Relaxed structures from a DFT study of PO adsorbed on Al/Ir-terminated IrAl(110)

They can include metastable forms and reference structures, such as a clean host or a free molecule. Learned potentials proposed many of the starting structures, and made any amorphous part.

A slab (Al32Ir32OP), relaxed in rev-vdW-DF2 with the first 32 atoms held:
66
Lattice="10.4141 0 0 -3.4714 9.8185 0 0 0 22.5" pbc="T T F"
Ir 0.868 1.227 6
Al 3.471 1.227 6
Ir 6.075 1.227 6
Al 8.678 1.227 6
Al 0 3.682 6
Ir 2.603 3.682 6
Al 5.207 3.682 6
Ir 7.81 3.682 6
Ir -0.868 6.136 6
Al 1.736 6.136 6
Ir 4.339 6.136 6
Al 6.943 6.136 6
Al -1.736 8.591 6
Ir 0.868 8.591 6
Al 3.471 8.591 6
Ir 6.075 8.591 6
Al 0 0 8.126
Ir 2.603 0 8.126
Al 5.207 0 8.126
Ir 7.81 0 8.126
Ir -0.868 2.455 8.126
Al 1.736 2.455 8.126
Ir 4.339 2.455 8.126
Al 6.943 2.455 8.126
Al -1.736 4.909 8.126
Ir 0.868 4.909 8.126
Al 3.471 4.909 8.126
Ir 6.075 4.909 8.126
Ir -2.603 7.364 8.126
Al 0 7.364 8.126
Ir 2.603 7.364 8.126
Al 5.207 7.364 8.126
Ir 0.864 1.23 10.2
Ir 6.109 1.212 10.223
Ir 2.6 3.685 10.2
Ir 7.814 3.679 10.2
Ir -0.863 6.134 10.2
Ir 4.305 6.151 10.222
Ir 0.894 8.564 10.223
Ir 6.05 8.618 10.222
Al 3.467 1.23 10.276
Al 8.696 1.253 10.274
Al 0 3.682 10.269
Al 5.207 3.681 10.253
Al 1.718 6.111 10.274
Al 6.948 6.133 10.276
Al -1.735 8.591 10.253
Al 3.472 8.591 10.282
Ir -0.857 2.47 12.291
Ir 4.346 2.495 12.269
Ir 0.857 4.894 12.291
Ir 6.069 4.868 12.269
Ir -2.567 7.384 12.269
Ir -0.904 9.799 12.269
Al 5.091 0.082 12.424
Al 5.324 7.281 12.422
Ir 2.635 7.406 12.402
Ir 4.31 9.775 12.403
Al 10.404 0.007 12.548
Al 1.754 2.442 12.533
Al 6.954 2.446 12.547
Al 3.461 4.917 12.548
Al 8.66 4.922 12.534
Al 0.012 7.356 12.547
P 3.465 8.596 14.117
O 3.438 8.614 15.597

A slab (Al32Ir32OP), relaxed in rev-vdW-DF2 with the first 32 atoms held:
66
Lattice="10.4141 0 0 -3.4714 9.8185 0 0 0 22.5" pbc="T T F"
Ir 0.868 1.227 6
Al 3.471 1.227 6
Ir 6.075 1.227 6
Al 8.678 1.227 6
Al 0 3.682 6
Ir 2.603 3.682 6
Al 5.207 3.682 6
Ir 7.81 3.682 6
Ir -0.868 6.136 6
Al 1.736 6.136 6
Ir 4.339 6.136 6
Al 6.943 6.136 6
Al -1.736 8.591 6
Ir 0.868 8.591 6
Al 3.471 8.591 6
Ir 6.075 8.591 6
Al 0 0 8.126
Ir 2.603 0 8.126
Al 5.207 0 8.126
Ir 7.81 0 8.126
Ir -0.868 2.455 8.126
Al 1.736 2.455 8.126
Ir 4.339 2.455 8.126
Al 6.943 2.455 8.126
Al -1.736 4.909 8.126
Ir 0.868 4.909 8.126
Al 3.471 4.909 8.126
Ir 6.075 4.909 8.126
Ir -2.603 7.364 8.126
Al 0 7.364 8.126
Ir 2.603 7.364 8.126
Al 5.207 7.364 8.126
Ir 0.845 1.238 10.229
Al 3.47 1.233 10.243
Ir 6.087 1.212 10.202
Ir 2.601 3.686 10.199
Ir 7.829 3.675 10.202
Ir -0.861 6.132 10.192
Ir 4.335 6.137 10.199
Al 6.937 6.136 10.243
Ir 0.874 8.585 10.192
Ir 6.057 8.609 10.229
Al 8.685 1.223 10.308
Al 0.013 3.692 10.255
Al 5.201 3.686 10.272
Al 1.736 6.136 10.274
Al -1.742 8.595 10.288
Al 3.466 8.575 10.255
Ir 2.665 0.023 12.256
Ir 4.306 2.441 12.266
Ir 0.858 4.894 12.277
Ir 6.076 4.945 12.266
Ir 7.809 7.299 12.257
Ir 2.614 7.378 12.277
Ir 7.793 0.041 12.386
Al 6.845 2.524 12.415
Ir 9.501 2.458 12.386
Al 5.216 0.001 12.548
Al 1.714 2.439 12.522
Al 3.475 4.907 12.517
Al 8.68 4.9 12.548
Al -0.001 7.364 12.495
Al 5.214 7.39 12.522
Al -3.214 9.636 12.891
P 8.868 1.093 14.151
O 10.124 0.205 14.601
